Relaxed structures from a DFT study of an adlayer of NH2 on Al/Ir-terminated IrAl(110)

They can include metastable forms and reference structures, such as a clean host or a free molecule. Learned potentials proposed many of the starting structures, and made any amorphous part.

A slab (Al32H2Ir32N), relaxed in rev-vdW-DF2 with the first 32 atoms held:
67
Lattice="10.4141 0 0 -3.4714 9.8185 0 0 0 22.5" pbc="T T F"
Ir 0.868 1.227 6
Al 3.471 1.227 6
Ir 6.075 1.227 6
Al 8.678 1.227 6
Al 0 3.682 6
Ir 2.603 3.682 6
Al 5.207 3.682 6
Ir 7.81 3.682 6
Ir -0.868 6.136 6
Al 1.736 6.136 6
Ir 4.339 6.136 6
Al 6.943 6.136 6
Al -1.736 8.591 6
Ir 0.868 8.591 6
Al 3.471 8.591 6
Ir 6.075 8.591 6
Al 0 0 8.126
Ir 2.603 0 8.126
Al 5.207 0 8.126
Ir 7.81 0 8.126
Ir -0.868 2.455 8.126
Al 1.736 2.455 8.126
Ir 4.339 2.455 8.126
Al 6.943 2.455 8.126
Al -1.736 4.909 8.126
Ir 0.868 4.909 8.126
Al 3.471 4.909 8.126
Ir 6.075 4.909 8.126
Ir -2.603 7.364 8.126
Al 0 7.364 8.126
Ir 2.603 7.364 8.126
Al 5.207 7.364 8.126
Ir 0.847 1.242 10.179
Al 3.48 1.231 10.249
Ir 6.072 1.224 10.202
Ir 2.603 3.682 10.194
Ir 7.811 3.682 10.2
Ir -0.865 6.14 10.202
Al 1.728 6.133 10.249
Ir 4.36 6.122 10.18
Al -1.736 8.582 10.249
Al 3.472 8.6 10.249
Ir 6.075 8.591 10.194
Al 8.67 1.228 10.277
Al -0.004 3.689 10.277
Al 5.211 3.674 10.277
Al 6.951 6.135 10.277
Ir 0.868 8.591 10.296
Ir 2.474 0.092 12.215
Ir 2.733 7.272 12.215
Ir 4.335 2.419 12.272
Ir 9.529 2.467 12.279
Ir 0.872 4.945 12.272
Ir 6.092 4.897 12.279
Ir -2.572 7.379 12.272
Ir 4.307 9.803 12.272
Al 10.352 0.007 12.529
Al 6.927 2.432 12.536
Al 1.708 2.511 12.529
Al -1.72 4.931 12.536
Al 3.499 4.853 12.529
Al 5.269 7.357 12.529
Al 0.029 7.405 12.665
Al 1.707 9.778 12.665
N 0.868 8.591 14.087
H 1.541 8.115 14.703
H 0.195 9.067 14.703

A slab (Al32H8Ir32N4), relaxed in rev-vdW-DF2 with the first 32 atoms held:
76
Lattice="10.4141 0 0 -3.4714 9.8185 0 0 0 22.5" pbc="T T F"
Ir 0.868 1.227 6
Al 3.471 1.227 6
Ir 6.075 1.227 6
Al 8.678 1.227 6
Al 0 3.682 6
Ir 2.603 3.682 6
Al 5.207 3.682 6
Ir 7.81 3.682 6
Ir -0.868 6.136 6
Al 1.736 6.136 6
Ir 4.339 6.136 6
Al 6.943 6.136 6
Al -1.736 8.591 6
Ir 0.868 8.591 6
Al 3.471 8.591 6
Ir 6.075 8.591 6
Al 0 0 8.126
Ir 2.603 0 8.126
Al 5.207 0 8.126
Ir 7.81 0 8.126
Ir -0.868 2.455 8.126
Al 1.736 2.455 8.126
Ir 4.339 2.455 8.126
Al 6.943 2.455 8.126
Al -1.736 4.909 8.126
Ir 0.868 4.909 8.126
Al 3.471 4.909 8.126
Ir 6.075 4.909 8.126
Ir -2.603 7.364 8.126
Al 0 7.364 8.126
Ir 2.603 7.364 8.126
Al 5.207 7.364 8.126
Ir 0.835 1.248 10.239
Al 3.461 1.227 10.241
Ir 6.082 1.224 10.194
Ir 2.571 3.702 10.239
Al 5.197 3.681 10.241
Ir 7.818 3.678 10.194
Ir -0.861 6.133 10.194
Al 6.932 6.136 10.241
Ir 4.306 6.157 10.239
Al -1.746 8.59 10.241
Ir 0.875 8.587 10.194
Ir 6.042 8.612 10.239
Al 8.677 1.261 10.287
Al -0.001 3.716 10.287
Al 1.734 6.17 10.287
Al 3.47 8.625 10.287
Ir 2.554 0.004 12.242
Ir 4.29 2.458 12.242
Ir 6.025 4.914 12.242
Ir 7.761 7.368 12.242
Ir 7.731 0.181 12.303
Ir 9.467 2.636 12.304
Ir 0.788 5.09 12.303
Ir 2.524 7.545 12.304
Al 5.146 0.083 12.485
Al 1.737 2.395 12.524
Al 6.881 2.538 12.485
Al 3.473 4.849 12.523
Al 8.617 4.992 12.485
Al 5.209 7.304 12.524
Al -0.062 7.447 12.485
Al 6.945 9.759 12.523
N 0.461 2.428 13.987
N 2.196 4.883 13.986
N 3.932 7.337 13.987
N 5.668 9.792 13.986
H 8.979 0.798 14.569
H 0.412 1.592 14.579
H 0.301 3.252 14.57
H 2.147 4.047 14.579
H 2.037 5.707 14.569
H 3.883 6.501 14.579
H 3.772 8.161 14.569
H 5.619 8.957 14.579

A slab (Al32H8Ir32N4), relaxed in rev-vdW-DF2 with the first 32 atoms held:
76
Lattice="10.4141 0 0 -3.4714 9.8185 0 0 0 22.5" pbc="T T F"
Ir 0.868 1.227 6
Al 3.471 1.227 6
Ir 6.075 1.227 6
Al 8.678 1.227 6
Al 0 3.682 6
Ir 2.603 3.682 6
Al 5.207 3.682 6
Ir 7.81 3.682 6
Ir -0.868 6.136 6
Al 1.736 6.136 6
Ir 4.339 6.136 6
Al 6.943 6.136 6
Al -1.736 8.591 6
Ir 0.868 8.591 6
Al 3.471 8.591 6
Ir 6.075 8.591 6
Al 0 0 8.126
Ir 2.603 0 8.126
Al 5.207 0 8.126
Ir 7.81 0 8.126
Ir -0.868 2.455 8.126
Al 1.736 2.455 8.126
Ir 4.339 2.455 8.126
Al 6.943 2.455 8.126
Al -1.736 4.909 8.126
Ir 0.868 4.909 8.126
Al 3.471 4.909 8.126
Ir 6.075 4.909 8.126
Ir -2.603 7.364 8.126
Al 0 7.364 8.126
Ir 2.603 7.364 8.126
Al 5.207 7.364 8.126
Al 3.46 1.235 10.245
Ir 6.084 1.21 10.207
Ir 2.577 3.696 10.24
Al 5.188 3.661 10.237
Ir 7.814 3.68 10.211
Ir -0.873 6.133 10.217
Al 1.732 6.148 10.246
Ir 4.312 6.136 10.185
Ir 0.862 8.607 10.18
Ir 6.09 8.602 10.229
Ir 0.839 1.245 10.252
Al 8.674 1.247 10.301
Al 0.001 3.714 10.306
Al 6.943 6.131 10.252
Al -1.749 8.588 10.28
Al 3.488 8.625 10.25
Ir 5.986 4.892 12.219
Ir 2.603 7.455 12.216
Ir 2.58 0.031 12.261
Ir 7.735 0.116 12.332
Ir 4.279 2.466 12.259
Ir 9.451 2.618 12.314
Ir 0.801 5.128 12.3
Ir 7.651 7.354 12.313
Al 5.12 7.339 12.367
Al -0.035 7.479 12.37
Al 5.179 0.059 12.516
Al 1.73 2.432 12.539
Al 6.875 2.511 12.488
Al 6.938 9.76 12.549
Al 3.476 4.897 12.635
Al 8.649 4.954 12.669
N 0.45 2.428 14.003
N 2.162 4.953 14.045
N 5.652 9.754 14.021
N -2.165 6.197 14.094
H 8.924 0.748 14.61
H 0.413 1.592 14.595
H 0.281 3.249 14.589
H 2.08 5.796 14.616
H 5.555 8.909 14.592
H 2.082 4.136 14.658
H 7.419 6.056 14.673
H -1.434 6.631 14.663

A slab (Al32H8Ir32N4), relaxed in rev-vdW-DF2 with the first 32 atoms held:
76
Lattice="10.4141 0 0 -3.4714 9.8185 0 0 0 22.5" pbc="T T F"
Ir 0.868 1.227 6
Al 3.471 1.227 6
Ir 6.075 1.227 6
Al 8.678 1.227 6
Al 0 3.682 6
Ir 2.603 3.682 6
Al 5.207 3.682 6
Ir 7.81 3.682 6
Ir -0.868 6.136 6
Al 1.736 6.136 6
Ir 4.339 6.136 6
Al 6.943 6.136 6
Al -1.736 8.591 6
Ir 0.868 8.591 6
Al 3.471 8.591 6
Ir 6.075 8.591 6
Al 0 0 8.126
Ir 2.603 0 8.126
Al 5.207 0 8.126
Ir 7.81 0 8.126
Ir -0.868 2.455 8.126
Al 1.736 2.455 8.126
Ir 4.339 2.455 8.126
Al 6.943 2.455 8.126
Al -1.736 4.909 8.126
Ir 0.868 4.909 8.126
Al 3.471 4.909 8.126
Ir 6.075 4.909 8.126
Ir -2.603 7.364 8.126
Al 0 7.364 8.126
Ir 2.603 7.364 8.126
Al 5.207 7.364 8.126
Ir 0.844 1.221 10.202
Al 3.462 1.228 10.229
Ir 6.085 1.224 10.196
Al 8.677 1.239 10.25
Ir 2.586 3.706 10.211
Al 5.188 3.668 10.236
Ir 7.804 3.697 10.199
Ir -0.872 6.121 10.227
Ir 4.302 6.164 10.234
Ir 0.87 8.594 10.199
Ir 6.081 8.595 10.25
Al 0.004 3.716 10.262
Al 6.939 6.14 10.262
Al 1.729 6.157 10.295
Al -1.752 8.581 10.29
Al 3.482 8.624 10.295
Ir 4.262 2.438 12.245
Ir -0.889 2.542 12.23
Ir 5.972 4.894 12.214
Ir 2.593 0.046 12.269
Ir 7.752 0.202 12.302
Ir 0.793 5.039 12.326
Ir 7.661 7.363 12.32
Ir 2.515 7.535 12.311
Al 1.674 2.445 12.374
Al -0.046 7.449 12.381
Al 5.187 0.099 12.519
Al 6.856 2.537 12.48
Al 5.153 7.344 12.512
Al 3.445 4.824 12.555
Al -3.435 9.802 12.612
Al 8.659 4.901 12.678
N 9.131 0.042 14.022
N 2.171 4.832 14.03
N 3.911 7.324 14.009
N 8.234 6.158 14.086
H 9.036 0.882 14.597
H 2.073 3.988 14.601
H 1.978 5.645 14.62
H 3.848 6.485 14.595
H 3.75 8.148 14.592
H 5.586 9.039 14.632
H 7.4 6.014 14.66
H -1.446 6.56 14.674

A slab (Al32H8Ir32N4), relaxed in rev-vdW-DF2 with the first 32 atoms held:
76
Lattice="10.4141 0 0 -3.4714 9.8185 0 0 0 22.5" pbc="T T F"
Ir 0.868 1.227 6
Al 3.471 1.227 6
Ir 6.075 1.227 6
Al 8.678 1.227 6
Al 0 3.682 6
Ir 2.603 3.682 6
Al 5.207 3.682 6
Ir 7.81 3.682 6
Ir -0.868 6.136 6
Al 1.736 6.136 6
Ir 4.339 6.136 6
Al 6.943 6.136 6
Al -1.736 8.591 6
Ir 0.868 8.591 6
Al 3.471 8.591 6
Ir 6.075 8.591 6
Al 0 0 8.126
Ir 2.603 0 8.126
Al 5.207 0 8.126
Ir 7.81 0 8.126
Ir -0.868 2.455 8.126
Al 1.736 2.455 8.126
Ir 4.339 2.455 8.126
Al 6.943 2.455 8.126
Al -1.736 4.909 8.126
Ir 0.868 4.909 8.126
Al 3.471 4.909 8.126
Ir 6.075 4.909 8.126
Ir -2.603 7.364 8.126
Al 0 7.364 8.126
Ir 2.603 7.364 8.126
Al 5.207 7.364 8.126
Ir 6.053 1.229 10.171
Ir 0.839 1.252 10.23
Al 3.47 1.251 10.231
Ir 2.579 3.692 10.219
Ir 7.81 3.696 10.227
Ir 4.348 6.128 10.201
Ir 0.852 8.59 10.209
Al 3.451 8.574 10.223
Ir 6.082 8.592 10.208
Al 8.666 1.218 10.252
Al -0.019 3.68 10.307
Al 5.207 3.701 10.266
Ir -0.863 6.144 10.255
Al 1.715 6.14 10.289
Al 6.951 6.156 10.302
Al -1.737 8.604 10.262
Ir 2.581 0.121 12.216
Ir 4.225 9.78 12.21
Ir 9.334 2.449 12.298
Ir 4.319 2.494 12.254
Ir 0.728 4.946 12.326
Ir 5.994 5.033 12.332
Ir 2.582 7.409 12.275
Ir 7.741 7.541 12.306
Al 6.829 2.411 12.38
Al 3.462 4.978 12.379
Al 5.141 0.028 12.519
Al 5.178 7.44 12.5
Al 10.371 0.042 12.604
Al 1.77 2.506 12.558
Al 8.619 4.89 12.558
Al 0.031 7.396 12.633
N 1.375 3.71 14.039
N 7.349 4.842 14.046
N -1.301 7.4 14.037
N 9.967 1.249 14.051
H 9.148 1.049 14.628
H 0.3 1.619 14.647
H 0.545 3.632 14.632
H 7.237 3.995 14.609
H 2.144 4.075 14.608
H 7.146 5.654 14.635
H -1.369 6.579 14.647
H -1.411 8.24 14.61

A slab (Al32H12Ir32N6), relaxed in rev-vdW-DF2 with the first 32 atoms held:
82
Lattice="10.4141 0 0 -3.4714 9.8185 0 0 0 22.5" pbc="T T F"
Ir 0.868 1.227 6
Al 3.471 1.227 6
Ir 6.075 1.227 6
Al 8.678 1.227 6
Al 0 3.682 6
Ir 2.603 3.682 6
Al 5.207 3.682 6
Ir 7.81 3.682 6
Ir -0.868 6.136 6
Al 1.736 6.136 6
Ir 4.339 6.136 6
Al 6.943 6.136 6
Al -1.736 8.591 6
Ir 0.868 8.591 6
Al 3.471 8.591 6
Ir 6.075 8.591 6
Al 0 0 8.126
Ir 2.603 0 8.126
Al 5.207 0 8.126
Ir 7.81 0 8.126
Ir -0.868 2.455 8.126
Al 1.736 2.455 8.126
Ir 4.339 2.455 8.126
Al 6.943 2.455 8.126
Al -1.736 4.909 8.126
Ir 0.868 4.909 8.126
Al 3.471 4.909 8.126
Ir 6.075 4.909 8.126
Ir -2.603 7.364 8.126
Al 0 7.364 8.126
Ir 2.603 7.364 8.126
Al 5.207 7.364 8.126
Ir 6.076 1.216 10.184
Ir 0.837 1.255 10.218
Al 3.476 1.254 10.212
Ir 2.583 3.705 10.235
Ir 7.811 3.691 10.214
Ir -0.873 6.142 10.231
Ir 4.33 6.135 10.245
Al -1.729 8.604 10.244
Ir 0.867 8.585 10.203
Ir 6.064 8.597 10.232
Al 8.652 1.209 10.262
Al -0.028 3.673 10.279
Al 5.207 3.703 10.262
Al 1.705 6.127 10.279
Al 6.949 6.156 10.281
Al 3.446 8.57 10.273
Ir 2.583 0.139 12.199
Ir 4.298 2.495 12.247
Ir 7.608 0.014 12.291
Ir 9.329 2.456 12.281
Ir 0.656 4.935 12.285
Ir 6.004 5.047 12.305
Ir 2.403 7.386 12.293
Ir 7.741 7.556 12.28
Al 6.816 2.45 12.364
Al 5.096 0.023 12.477
Al 0.018 0.092 12.507
Al 1.758 2.522 12.527
Al 3.497 4.938 12.527
Al 5.211 7.439 12.517
Al 8.589 4.895 12.55
Al -0.072 7.409 12.607
N -0.419 1.239 14.008
N 1.3 3.69 14.007
N 3.042 6.133 13.995
N 4.774 8.607 14.011
N 7.342 4.858 14.055
N -1.344 7.411 14.059
H 9.161 1.118 14.586
H 0.344 1.6 14.588
H 0.463 3.579 14.581
H 2.07 4.018 14.598
H 7.216 4.01 14.613
H 7.125 5.67 14.636
H 2.207 6.022 14.574
H 3.813 6.466 14.582
H -1.455 8.257 14.623
H 3.937 8.498 14.586
H 5.542 8.955 14.592
H -1.439 6.588 14.66

A slab (Al32H12Ir32N6), relaxed in rev-vdW-DF2 with the first 32 atoms held:
82
Lattice="10.4141 0 0 -3.4714 9.8185 0 0 0 22.5" pbc="T T F"
Ir 0.868 1.227 6
Al 3.471 1.227 6
Ir 6.075 1.227 6
Al 8.678 1.227 6
Al 0 3.682 6
Ir 2.603 3.682 6
Al 5.207 3.682 6
Ir 7.81 3.682 6
Ir -0.868 6.136 6
Al 1.736 6.136 6
Ir 4.339 6.136 6
Al 6.943 6.136 6
Al -1.736 8.591 6
Ir 0.868 8.591 6
Al 3.471 8.591 6
Ir 6.075 8.591 6
Al 0 0 8.126
Ir 2.603 0 8.126
Al 5.207 0 8.126
Ir 7.81 0 8.126
Ir -0.868 2.455 8.126
Al 1.736 2.455 8.126
Ir 4.339 2.455 8.126
Al 6.943 2.455 8.126
Al -1.736 4.909 8.126
Ir 0.868 4.909 8.126
Al 3.471 4.909 8.126
Ir 6.075 4.909 8.126
Ir -2.603 7.364 8.126
Al 0 7.364 8.126
Ir 2.603 7.364 8.126
Al 5.207 7.364 8.126
Ir 0.867 1.232 10.237
Al 3.446 1.208 10.243
Ir 6.084 1.238 10.196
Ir 2.564 3.707 10.237
Al 5.197 3.679 10.247
Ir 7.803 3.678 10.214
Ir -0.859 6.148 10.196
Ir 4.338 6.141 10.237
Al 6.917 6.118 10.243
Al -1.746 8.588 10.247
Ir 0.861 8.587 10.214
Ir 6.035 8.616 10.236
Al 8.686 1.265 10.281
Al -0.003 3.708 10.265
Al 1.743 6.174 10.282
Al 3.468 8.617 10.265
Ir 4.24 2.447 12.213
Ir 7.71 7.357 12.213
Ir 7.721 0.183 12.293
Ir 9.462 2.648 12.286
Ir 5.908 4.906 12.303
Ir 0.777 5.092 12.294
Ir 2.52 7.558 12.286
Ir -1.035 9.815 12.303
Al 5.156 0.102 12.366
Al 8.628 5.011 12.365
Al 1.696 2.392 12.526
Al 3.398 4.89 12.496
Al 5.167 7.303 12.526
Al 6.869 9.797 12.499
Al 6.907 2.517 12.647
Al -0.036 7.425 12.643
N 0.432 2.449 14.002
N 2.169 4.879 14.001
N 3.905 7.359 14.004
N 5.639 9.787 14.003
N 6.481 3.73 14.094
N -0.461 8.638 14.091
H 8.953 0.787 14.594
H 0.368 1.614 14.592
H 0.251 3.277 14.572
H 2.095 4.031 14.572
H 2.01 5.696 14.594
H 3.841 6.522 14.592
H 3.722 8.185 14.574
H 5.564 8.941 14.575
H 5.645 3.588 14.665
H 7.207 4.163 14.67
H -1.296 8.496 14.664
H 0.266 9.07 14.668

A slab (Al32H12Ir32N6), relaxed in rev-vdW-DF2 with the first 32 atoms held:
82
Lattice="10.4141 0 0 -3.4714 9.8185 0 0 0 22.5" pbc="T T F"
Ir 0.868 1.227 6
Al 3.471 1.227 6
Ir 6.075 1.227 6
Al 8.678 1.227 6
Al 0 3.682 6
Ir 2.603 3.682 6
Al 5.207 3.682 6
Ir 7.81 3.682 6
Ir -0.868 6.136 6
Al 1.736 6.136 6
Ir 4.339 6.136 6
Al 6.943 6.136 6
Al -1.736 8.591 6
Ir 0.868 8.591 6
Al 3.471 8.591 6
Ir 6.075 8.591 6
Al 0 0 8.126
Ir 2.603 0 8.126
Al 5.207 0 8.126
Ir 7.81 0 8.126
Ir -0.868 2.455 8.126
Al 1.736 2.455 8.126
Ir 4.339 2.455 8.126
Al 6.943 2.455 8.126
Al -1.736 4.909 8.126
Ir 0.868 4.909 8.126
Al 3.471 4.909 8.126
Ir 6.075 4.909 8.126
Ir -2.603 7.364 8.126
Al 0 7.364 8.126
Ir 2.603 7.364 8.126
Al 5.207 7.364 8.126
Ir 0.879 1.238 10.222
Al 3.443 1.208 10.241
Ir 6.068 1.255 10.187
Al 8.692 1.265 10.244
Ir 2.572 3.701 10.228
Al 5.191 3.681 10.242
Ir 7.804 3.677 10.243
Ir -0.886 6.142 10.24
Ir 4.332 6.141 10.23
Ir 0.861 8.587 10.212
Al 3.476 8.603 10.23
Ir 6.069 8.584 10.2
Al -0.007 3.702 10.289
Al 6.916 6.115 10.284
Al 1.743 6.165 10.278
Al -1.752 8.58 10.274
Ir 7.791 0.098 12.212
Ir 4.219 2.441 12.211
Ir 2.444 0.016 12.307
Ir 9.458 2.586 12.315
Ir 5.854 4.909 12.283
Ir 0.778 5.092 12.286
Ir 7.619 7.393 12.299
Ir 2.542 7.581 12.28
Al 10.316 0.003 12.363
Al 5.173 0.118 12.355
Al 3.377 4.9 12.511
Al 8.651 4.974 12.531
Al 1.678 2.409 12.551
Al 6.924 2.471 12.618
Al 5.14 7.365 12.604
Al 0.014 7.462 12.552
N 0.412 2.41 14.041
N 6.431 3.673 14.045
N 2.156 4.887 14.022
N -2.171 6.157 14.025
N 3.871 7.416 14.055
N -0.394 8.643 14.054
H 0.304 1.567 14.61
H 0.197 3.225 14.62
H 5.596 3.484 14.603
H 2.076 4.044 14.6
H 1.978 5.709 14.602
H 7.404 6.058 14.601
H -1.402 6.503 14.608
H 3.774 8.261 14.619
H -1.232 8.572 14.634
H 0.361 9.053 14.61
H 7.172 4.021 14.66
H 3.768 6.593 14.655

A slab (Al32H12Ir32N6), relaxed in rev-vdW-DF2 with the first 32 atoms held:
82
Lattice="10.4141 0 0 -3.4714 9.8185 0 0 0 22.5" pbc="T T F"
Ir 0.868 1.227 6
Al 3.471 1.227 6
Ir 6.075 1.227 6
Al 8.678 1.227 6
Al 0 3.682 6
Ir 2.603 3.682 6
Al 5.207 3.682 6
Ir 7.81 3.682 6
Ir -0.868 6.136 6
Al 1.736 6.136 6
Ir 4.339 6.136 6
Al 6.943 6.136 6
Al -1.736 8.591 6
Ir 0.868 8.591 6
Al 3.471 8.591 6
Ir 6.075 8.591 6
Al 0 0 8.126
Ir 2.603 0 8.126
Al 5.207 0 8.126
Ir 7.81 0 8.126
Ir -0.868 2.455 8.126
Al 1.736 2.455 8.126
Ir 4.339 2.455 8.126
Al 6.943 2.455 8.126
Al -1.736 4.909 8.126
Ir 0.868 4.909 8.126
Al 3.471 4.909 8.126
Ir 6.075 4.909 8.126
Ir -2.603 7.364 8.126
Al 0 7.364 8.126
Ir 2.603 7.364 8.126
Al 5.207 7.364 8.126
Ir 0.871 1.236 10.236
Ir 6.078 1.226 10.182
Ir 7.814 3.69 10.205
Ir -0.867 6.134 10.216
Ir 4.33 6.125 10.242
Al 6.928 6.115 10.23
Al -1.731 8.6 10.23
Ir 0.861 8.584 10.216
Ir 6.026 8.621 10.224
Al 3.453 1.224 10.256
Al 8.691 1.265 10.264
Al -0.003 3.713 10.28
Ir 2.571 3.703 10.255
Al 5.194 3.686 10.255
Al 1.736 6.169 10.283
Al 3.467 8.608 10.263
Ir 7.72 7.398 12.166
Ir 2.452 0.014 12.297
Ir 7.731 0.178 12.286
Ir 4.285 2.456 12.254
Ir 9.448 2.634 12.28
Ir 5.987 4.992 12.299
Ir 0.773 5.091 12.305
Ir 2.518 7.552 12.286
Al 5.157 0.09 12.365
Al 6.871 2.532 12.351
Al 1.706 2.409 12.527
Al 3.456 4.87 12.532
Al 5.143 7.357 12.495
Al 6.885 9.815 12.495
Al -0.05 7.424 12.643
Al 8.641 5.002 12.677
N 0.434 2.449 13.997
N 2.183 4.89 14.002
N 3.918 7.368 14.009
N 5.642 9.797 13.993
N 7.31 4.883 14.099
N -0.432 8.658 14.089
H 8.952 0.808 14.569
H 0.386 1.614 14.589
H 0.259 3.276 14.57
H 2.127 4.054 14.593
H 2.028 5.715 14.585
H 3.868 6.524 14.589
H 3.71 8.185 14.585
H 5.556 8.96 14.576
H 7.208 4.039 14.67
H 7.082 5.693 14.678
H -1.264 8.544 14.671
H 0.308 9.082 14.655

A slab (Al32H16Ir32N8), relaxed in rev-vdW-DF2 with the first 32 atoms held:
88
Lattice="10.4141 0 0 -3.4714 9.8185 0 0 0 22.5" pbc="T T F"
Ir 0.868 1.227 6
Al 3.471 1.227 6
Ir 6.075 1.227 6
Al 8.678 1.227 6
Al 0 3.682 6
Ir 2.603 3.682 6
Al 5.207 3.682 6
Ir 7.81 3.682 6
Ir -0.868 6.136 6
Al 1.736 6.136 6
Ir 4.339 6.136 6
Al 6.943 6.136 6
Al -1.736 8.591 6
Ir 0.868 8.591 6
Al 3.471 8.591 6
Ir 6.075 8.591 6
Al 0 0 8.126
Ir 2.603 0 8.126
Al 5.207 0 8.126
Ir 7.81 0 8.126
Ir -0.868 2.455 8.126
Al 1.736 2.455 8.126
Ir 4.339 2.455 8.126
Al 6.943 2.455 8.126
Al -1.736 4.909 8.126
Ir 0.868 4.909 8.126
Al 3.471 4.909 8.126
Ir 6.075 4.909 8.126
Ir -2.603 7.364 8.126
Al 0 7.364 8.126
Ir 2.603 7.364 8.126
Al 5.207 7.364 8.126
Ir 0.863 1.233 10.223
Ir 6.068 1.23 10.223
Ir 2.599 3.687 10.223
Ir 7.804 3.685 10.222
Ir -0.875 6.139 10.222
Ir 4.334 6.142 10.222
Ir 0.861 8.594 10.223
Ir 6.07 8.597 10.223
Al 8.655 1.207 10.258
Al 3.483 1.256 10.258
Al -0.024 3.661 10.258
Al 5.219 3.711 10.258
Al 1.712 6.116 10.258
Al 6.954 6.166 10.258
Al -1.724 8.62 10.258
Al 3.448 8.57 10.258
Ir 7.598 0.008 12.266
Ir 2.525 0.198 12.267
Ir 9.333 2.463 12.267
Ir 4.261 2.652 12.266
Ir 0.655 4.918 12.266
Ir 5.996 5.107 12.267
Ir 2.391 7.372 12.266
Ir 7.732 7.561 12.266
Al -0.013 0.099 12.51
Al 6.845 2.435 12.51
Al 1.723 2.554 12.511
Al 8.58 4.89 12.51
Al 3.457 5.008 12.511
Al -0.098 7.344 12.51
Al 5.192 7.463 12.51
Al 1.638 9.798 12.51
N 3.881 0.012 14.017
N 9.959 1.246 14.017
N 5.617 2.467 14.017
N 1.282 3.701 14.017
N 7.353 4.921 14.017
N 3.018 6.156 14.018
N -1.326 7.376 14.017
N 4.753 8.61 14.018
H 3.693 0.84 14.585
H 9.116 1.147 14.584
H 0.307 1.611 14.596
H 5.528 1.626 14.595
H 5.428 3.294 14.585
H 0.439 3.602 14.585
H 2.044 4.066 14.595
H 7.264 4.08 14.595
H 7.163 5.748 14.586
H 2.175 6.059 14.586
H -1.415 6.535 14.595
H 3.781 6.52 14.595
H -1.515 8.203 14.585
H 3.911 8.513 14.587
H 0.32 8.991 14.596
H 5.517 8.974 14.595

A slab (Al32H16Ir32N8), relaxed in rev-vdW-DF2 with the first 32 atoms held:
88
Lattice="10.4141 0 0 -3.4714 9.8185 0 0 0 22.5" pbc="T T F"
Ir 0.868 1.227 6
Al 3.471 1.227 6
Ir 6.075 1.227 6
Al 8.678 1.227 6
Al 0 3.682 6
Ir 2.603 3.682 6
Al 5.207 3.682 6
Ir 7.81 3.682 6
Ir -0.868 6.136 6
Al 1.736 6.136 6
Ir 4.339 6.136 6
Al 6.943 6.136 6
Al -1.736 8.591 6
Ir 0.868 8.591 6
Al 3.471 8.591 6
Ir 6.075 8.591 6
Al 0 0 8.126
Ir 2.603 0 8.126
Al 5.207 0 8.126
Ir 7.81 0 8.126
Ir -0.868 2.455 8.126
Al 1.736 2.455 8.126
Ir 4.339 2.455 8.126
Al 6.943 2.455 8.126
Al -1.736 4.909 8.126
Ir 0.868 4.909 8.126
Al 3.471 4.909 8.126
Ir 6.075 4.909 8.126
Ir -2.603 7.364 8.126
Al 0 7.364 8.126
Ir 2.603 7.364 8.126
Al 5.207 7.364 8.126
Ir 0.86 1.227 10.222
Ir 6.067 1.227 10.222
Ir 2.596 3.682 10.222
Ir 7.803 3.681 10.222
Ir -0.876 6.136 10.222
Ir 4.332 6.136 10.222
Ir 0.861 8.591 10.222
Ir 6.067 8.591 10.222
Al 3.475 1.244 10.254
Al 8.682 1.243 10.254
Al 0.003 3.698 10.254
Al 5.211 3.698 10.254
Al 1.739 6.153 10.254
Al 6.946 6.153 10.254
Al -1.732 8.607 10.255
Al 3.475 8.607 10.254
Ir 2.498 0.153 12.257
Ir 7.704 0.152 12.258
Ir 4.233 2.607 12.258
Ir 9.44 2.607 12.258
Ir 0.761 5.062 12.258
Ir 5.969 5.062 12.257
Ir 2.497 7.516 12.257
Ir 7.704 7.517 12.258
Al 5.135 0.053 12.521
Al 10.342 0.051 12.521
Al 1.664 2.507 12.521
Al 6.871 2.506 12.522
Al 3.399 4.961 12.522
Al 8.607 4.961 12.522
Al -0.072 7.415 12.522
Al 5.135 7.416 12.521
N 3.879 0.019 14.016
N 9.087 0.017 14.017
N 0.408 2.472 14.017
N 5.614 2.473 14.017
N 2.144 4.927 14.017
N 7.35 4.928 14.016
N -1.328 7.382 14.017
N 3.878 7.382 14.016
H 3.653 0.844 14.576
H 8.861 0.843 14.575
H 0.346 1.636 14.607
H 5.55 1.638 14.607
H 0.181 3.297 14.576
H 5.387 3.299 14.574
H 2.079 4.093 14.608
H 7.285 4.094 14.607
H 1.918 5.754 14.574
H 7.124 5.755 14.573
H -1.391 6.547 14.608
H 3.815 6.547 14.607
H -1.554 8.208 14.575
H 3.653 8.208 14.575
H 0.345 9.002 14.607
H 5.553 9.001 14.608
